Relaxed structures: amorphous Fe64B24Sc12

A learned potential made each cell by melting and quenching, and DFT then relaxed it at 0 K.

A cell of the glass, with its volume free (24 B, 64 Fe and 12 Sc atoms), relaxed in r2SCAN:
100
Lattice="10.4874 0 0 0 10.4874 0 0 0 10.4874" pbc="T T T"
Sc 4.02 8.096 0.542
Sc 6.698 9.923 0.458
Fe 2.959 1.854 0.759
Fe 1.298 8.372 0.779
B 9.771 2.014 0.881
Fe 5.356 2.176 0.991
B 2.775 10.139 0.981
Fe 9.204 10.427 0.988
Fe 6.657 6.765 1.247
Fe 0.939 0.542 1.27
Sc 1.01 3.801 1.291
Fe 7.664 2.003 1.42
B 0.691 6.419 1.386
Fe 7.082 4.369 1.583
B 9.146 3.426 1.844
Fe 9.174 5.714 1.826
B 4.859 6.36 2.112
Fe 4.415 10.395 2.193
Fe 2.671 6.673 2.306
Sc 4.01 4.112 2.356
B 6.164 0.962 2.487
Fe 7.652 8.234 2.683
Fe 2.356 9.283 2.792
Fe 10.034 1.78 2.894
B 4.561 1.743 2.963
Sc 10.297 8.407 2.977
B 6.235 9.766 2.972
Fe 8.052 0.261 3.231
Fe 2.517 1.409 3.169
B 8.206 2.834 3.202
Fe 4.909 8.173 3.154
B 0.808 0.231 3.271
Fe 6.196 2.838 3.516
Fe 0.856 5.758 3.514
Fe 6.356 5.971 3.621
Fe 9.752 4.119 3.7
B 4.253 6.15 3.745
Fe 1.682 3.495 4.025
B 9.924 0.308 4.35
Fe 2.924 7.689 4.542
Fe 5.964 0.665 4.687
Fe 4.08 2.712 4.783
Fe 7.624 4.112 4.795
B 5.07 4.684 4.753
Fe 6.609 8.709 4.779
Fe 3.722 10.128 4.775
Fe 1.284 9.857 5.037
Fe 8.513 1.889 5.103
Fe 2.891 5.189 5.145
Fe 0.573 1.887 5.206
Sc 8.38 6.634 5.189
Fe 8.838 9.313 5.152
B 2.519 1.382 5.362
Fe 4.991 6.928 5.653
Sc 0.762 7.255 5.779
B 6.297 5.265 5.897
Sc 10.441 4.324 6.222
Fe 6.158 2.808 6.389
Fe 10.003 0.417 6.61
Fe 4.212 1.142 6.613
B 3.047 6.668 6.552
Fe 7.472 0.143 6.661
Fe 2.461 3.103 6.733
Fe 5.4 9.393 6.67
Fe 3.203 8.718 6.814
Fe 4.554 4.67 7.013
Fe 1.885 0.311 7.118
Fe 7.798 4.73 7.23
Fe 9.622 8.732 7.301
Sc 8.709 2.309 7.796
Fe 2.018 5.365 7.779
Fe 6.271 6.412 7.792
Fe 9.438 6.467 7.816
B 4.517 2.741 7.943
Fe 7.38 8.504 8.114
B 3.757 10.269 8.178
Fe 5.86 0.819 8.408
Fe 3.974 6.673 8.439
B 0.314 10.156 8.398
B 9.359 4.563 8.579
Fe 2.711 1.769 8.738
Sc 1.332 7.846 8.666
Fe 5.093 8.768 8.849
Fe 0.903 3.651 8.91
Fe 8.765 10.323 8.93
Fe 3.455 4.026 9.348
Sc 6.419 3.518 9.364
Fe 0.201 1.41 9.605
B 4.508 2.17 9.639
Fe 2.118 10.126 9.562
Fe 7.799 5.688 9.731
B 6.391 7.337 9.76
Fe 0.002 5.691 9.957
B 8.494 1.521 10.121
B 0.145 9.759 10.104
Fe 4.315 0.186 10.185
Fe 9.022 3.63 10.315
Fe 4.996 5.656 10.431
Fe 2.344 5.922 10.414
Sc 8.998 7.884 10.436

A cell of the glass, with its volume free (24 B, 64 Fe and 12 Sc atoms), relaxed in r2SCAN:
100
Lattice="10.4439 0 0 0 10.4439 0 0 0 10.4439" pbc="T T T"
Sc 6.916 9.701 0.019
B 8.575 1.249 0.176
B 3.648 6.271 0.272
B 8.906 8.068 0.328
Fe 9.855 9.947 0.334
Fe 2.416 3.075 0.532
Fe 1.648 0.816 0.563
Sc 2.212 8.524 0.635
B 4.325 2.215 0.901
Fe 4.632 4.48 0.862
B 9.222 4.916 1.061
Fe 10.428 6.804 1.104
Fe 7.128 5.182 1.36
Fe 7.116 7.45 1.361
Fe 10.143 1.708 1.499
Fe 2.222 5.553 1.546
Fe 5.496 0.785 1.821
Fe 6.188 3.006 1.774
Fe 0.429 3.944 1.91
Fe 4.773 6.517 2.048
Fe 4.659 8.989 1.951
Fe 7.853 1.154 2.124
Fe 3.236 0.789 2.211
Fe 9.248 8.668 2.379
Fe 8.492 3.502 2.584
Fe 0.818 9.984 2.723
Sc 3.629 3.531 3.021
B 2.89 9.26 3.078
Fe 1.424 2.078 3.216
Fe 1.537 7.551 3.175
Sc 9.349 5.964 3.251
B 3.159 6.064 3.397
Sc 6.744 9.456 3.403
Fe 9.618 1.808 3.856
B 10.361 3.741 3.942
Fe 6.677 7.071 3.907
B 2.33 0.24 3.963
Sc 6.32 4.584 3.984
Fe 5.611 1.747 4.058
Fe 1.551 4.965 4.106
Fe 4.182 7.759 4.214
B 0.058 8.745 4.274
B 7.64 1.491 4.423
Fe 8.899 10.098 4.408
Fe 4.37 10.163 4.362
B 8.947 7.994 4.598
B 2.458 6.749 5.005
Fe 0.632 0.504 5.126
Fe 3.063 1.723 5.113
Fe 8.615 3.613 5.066
Fe 2.09 8.942 5.141
Fe 3.931 5.308 5.156
B 4.565 3.26 5.272
Fe 0.425 6.971 5.362
B 10.291 4.88 5.45
Fe 8.514 6.101 5.619
B 5.553 8.529 5.587
Fe 0.761 2.872 5.705
B 2.826 3.688 5.71
Fe 6.492 0.093 5.818
Fe 6.656 2.618 6.019
Fe 7.605 8.322 6.092
Fe 5.922 6.416 6.151
Fe 8.736 1.183 6.286
B 5.485 4.321 6.333
B 7.203 4.625 6.361
Fe 1.718 5.294 6.571
Fe 3.805 7.304 6.688
Sc 10.061 9.197 6.826
Fe 4.152 9.801 6.765
Fe 2.086 0.48 6.974
Fe 4.476 2.001 7.04
B 0.134 1.349 7.35
B 7.708 9.905 7.493
Sc 9.234 3.651 7.605
Fe 3.932 4.803 7.615
Fe 10.197 6.438 7.609
Fe 7.718 6.156 7.751
Fe 2.058 8.612 7.808
Fe 5.966 8.651 7.803
Fe 6.388 1.024 8.012
Sc 2.119 2.854 8.151
Fe 6.519 3.725 8.236
B 3.998 8.359 8.472
Fe 8.825 0.725 8.663
Fe 8.248 8.261 8.732
Fe 2.658 6.569 8.862
Fe 0.905 10.441 8.934
Sc 5.691 6.184 9.329
Fe 4.583 3.124 9.397
Fe 0.134 7.983 9.367
Sc 3.946 0.317 9.491
Fe 10.442 2.128 9.684
B 3.213 4.77 9.807
Sc 0.609 4.939 9.758
Fe 8.628 6.177 9.958
Fe 6.541 1.834 10.201
B 6.416 3.955 10.305
Fe 4.59 8.068 10.338
Fe 8.438 3.369 10.442

A cell of the glass, with its volume free (24 B, 64 Fe and 12 Sc atoms), relaxed in r2SCAN:
100
Lattice="10.4605 0 0 0 10.4605 0 0 0 10.4605" pbc="T T T"
Fe 7.551 5.036 0.087
B 0.688 4.506 0.187
B 6.732 8.926 0.249
Fe 0.105 7.773 0.256
Fe 1.967 1.317 0.367
Sc 5.383 6.535 0.425
Fe 4.261 1.24 0.643
Fe 5.691 3.249 0.614
Sc 2.999 3.869 0.744
Fe 4.699 9.118 0.745
Fe 7.873 2.194 0.835
Fe 2.543 7.705 0.835
Fe 6.437 0.37 1.011
Fe 9.623 5.715 1.095
B 2.843 10.046 1.085
Fe 8.719 9.717 1.295
B 8.588 4.02 1.655
Fe 0.752 10.057 1.696
Fe 1.408 5.635 1.933
Sc 0.23 2.763 1.98
Fe 6.668 8.445 2.251
B 6.347 2.065 2.36
Sc 6.491 4.929 2.685
Fe 2.386 1.14 2.809
Fe 4.566 7.567 2.81
Fe 4.404 2.781 2.865
Fe 3.698 5.166 2.925
Fe 2.759 9.057 2.881
Sc 0.174 7.826 2.991
B 2.591 6.978 3.096
Sc 4.873 0.12 3.163
Fe 7.415 0.371 3.28
Fe 8.338 2.675 3.283
Fe 9.667 0.119 3.501
Fe 2.145 3.465 3.707
Sc 9.417 5.078 3.853
B 1.178 9.946 3.902
B 5.827 6.952 4.269
Fe 6.281 2.493 4.418
Fe 1.553 5.676 4.39
Sc 7.937 8.178 4.541
B 4.662 3.948 4.817
Fe 3.925 6.313 4.942
B 8.139 1.518 4.985
Fe 2.122 8.065 4.988
Fe 4.818 8.725 5.001
Fe 6.329 5.139 5.13
Fe 2.787 10.37 5.134
Fe 4.01 1.915 5.208
Sc 0.276 1.667 5.386
B 8.65 10.446 5.516
Fe 6.311 0.323 5.652
Fe 0.023 9.32 5.65
Fe 10.344 6.92 5.813
Fe 8.26 3.504 5.873
Fe 2.796 3.84 5.935
Fe 0.191 4.457 6.25
Fe 8.333 5.917 6.422
Fe 5.988 7.118 6.462
B 2.502 1.492 6.614
Fe 5.755 3.011 6.732
Fe 2.037 6.007 6.824
B 5.631 9.189 6.846
B 1.402 7.949 6.862
Fe 4.464 5.21 6.956
Fe 7.871 1.382 7.136
B 1.489 2.871 7.104
B 6.626 4.923 7.096
Fe 3.684 8.052 7.185
Fe 4.293 0.303 7.268
Sc 8.017 8.763 7.325
Fe 1.85 9.88 7.3
B 6.283 0.032 7.899
Fe 9.871 0.203 7.935
Fe 10.003 2.753 7.981
Fe 10.301 8.269 8.117
Fe 7.775 3.774 8.341
B 4.988 6.699 8.447
Fe 1.453 1.372 8.477
Sc 3.658 2.689 8.526
Fe 1.456 4.263 8.638
Fe 7.074 6.348 8.57
Sc 9.836 5.774 8.716
Fe 1.905 7.593 8.879
Fe 5.75 8.611 8.854
Fe 5.534 4.513 8.991
B 8.412 1.895 9.149
Fe 6.286 1.959 9.091
Fe 3.297 5.729 9.064
B 3.901 7.801 9.407
Fe 3.361 9.87 9.391
B 5.355 0.173 9.488
Fe 7.694 10.41 9.473
B 9.477 9.392 9.71
Fe 1.072 9.723 9.744
B 0.858 2.84 10.044
Fe 9.397 3.566 10.163
Fe 8.215 7.683 10.192
Fe 9.968 1.054 10.271
B 1.457 5.998 10.302

A cell of the glass, with its volume free (24 B, 64 Fe and 12 Sc atoms), relaxed in r2SCAN:
100
Lattice="10.4709 0 0 0 10.4709 0 0 0 10.4709" pbc="T T T"
Sc 0.437 7.258 0.228
Fe 8.082 1.365 0.295
Sc 10.457 3.078 0.258
Fe 9.534 9.782 0.26
Fe 5.92 8.539 0.386
B 1.075 9.791 0.405
Fe 6.756 6.26 0.616
Fe 3.856 1.489 0.728
Fe 7.456 3.887 0.826
Fe 4.579 5.143 0.812
Fe 3.184 7.25 1.031
B 4.763 3.256 1.283
Fe 1.768 5.095 1.333
B 4.976 10.369 1.292
B 1.961 1.854 1.448
B 8.645 6.65 1.373
B 9.091 8.294 1.644
Fe 0.092 0.825 1.717
Fe 6.098 1.884 1.661
Fe 2.636 10.193 1.773
Fe 9.602 4.856 1.97
B 5.321 6.828 1.979
Fe 0.679 8.84 2.247
Fe 6.906 10.226 2.209
Fe 3.034 3.422 2.424
Fe 4.596 8.706 2.444
Fe 8.497 2.398 2.526
B 1.531 6.852 2.549
Fe 7.155 7.884 2.549
B 2.598 8.306 2.814
Fe 0.728 2.845 2.869
Fe 3.568 6.174 3.094
Fe 9.137 9.802 3.192
Sc 7.077 5.266 3.278
Fe 5.223 3.484 3.495
Sc 4.442 0.805 3.556
B 6.668 1.842 3.552
Fe 1.372 5.078 3.805
Sc 9.605 6.948 3.771
B 6.018 9.196 3.891
Sc 1.461 0.242 4.118
Fe 9.659 4.096 4.206
B 3.366 4.499 4.174
Fe 5.356 7.216 4.31
Fe 9.57 1.381 4.447
Fe 1.393 7.795 4.452
Fe 3.567 8.801 4.645
Fe 7.29 0.259 4.793
B 0.707 2.594 4.934
Fe 7.741 2.944 4.898
Fe 2.743 2.801 5.088
Fe 7.428 8.252 5.216
Fe 5.602 2.091 5.431
B 6.361 4.207 5.453
Fe 4.479 4.34 5.799
Fe 5.388 9.525 5.936
B 9.736 2.837 5.951
Fe 0.78 4.363 6.094
Sc 2.769 6.227 6.127
Fe 3.474 0.721 6.196
Sc 9.627 9.704 6.198
Fe 1.724 9.223 6.453
Fe 0.85 1.297 6.722
Sc 8.469 4.862 6.663
B 7.248 9.871 6.791
Fe 8.28 1.697 6.911
B 4.217 2.626 6.879
Sc 5.865 6.444 6.871
Fe 3.688 8.47 7.309
Fe 5.937 0.935 7.423
Fe 6.223 3.399 7.426
Sc 10.42 7.025 7.491
Fe 2.304 3.079 7.553
Fe 7.958 8.049 7.598
B 4.338 10.299 7.922
B 2.521 0.107 7.969
Fe 10.303 3.258 7.987
Fe 5.868 8.957 8.338
Fe 4.035 4.578 8.353
B 8.014 6.334 8.589
Fe 3.822 1.671 8.701
B 9.483 9.014 8.745
Fe 0.96 9.42 8.733
B 7.151 1.711 8.825
Fe 2.328 7.191 8.76
Fe 7.823 10.216 8.755
Fe 9.819 0.985 8.864
Fe 1.269 4.965 8.894
Fe 8.234 3.318 9.046
Fe 6.477 5.031 9.147
B 6.601 7.204 9.128
Fe 4.606 6.853 9.407
Fe 5.668 2.886 9.844
Fe 5.773 0.445 9.923
Fe 1.667 1.059 9.875
Fe 9.135 5.351 9.969
B 2.932 5.631 10.035
Sc 3.444 9.397 9.968
Fe 8.33 7.849 10.081
Fe 2.887 3.43 10.291
